Relaxed structures from a DFT study of Hf2Zn (I4/mmm)

They can include metastable forms and reference structures, such as a clean host or a free molecule. Learned potentials proposed many of the starting structures, and made any amorphous part.

A crystal (Hf2Zn), relaxed in rev-vdW-DF2:
3
Lattice="0 -3.2196 0 -3.2196 0 0 1.6098 -1.6098 -5.635" pbc="T T T"
Hf 0 -3.22 -3.845
Hf -1.61 -1.61 -1.79
Zn 0 0 0
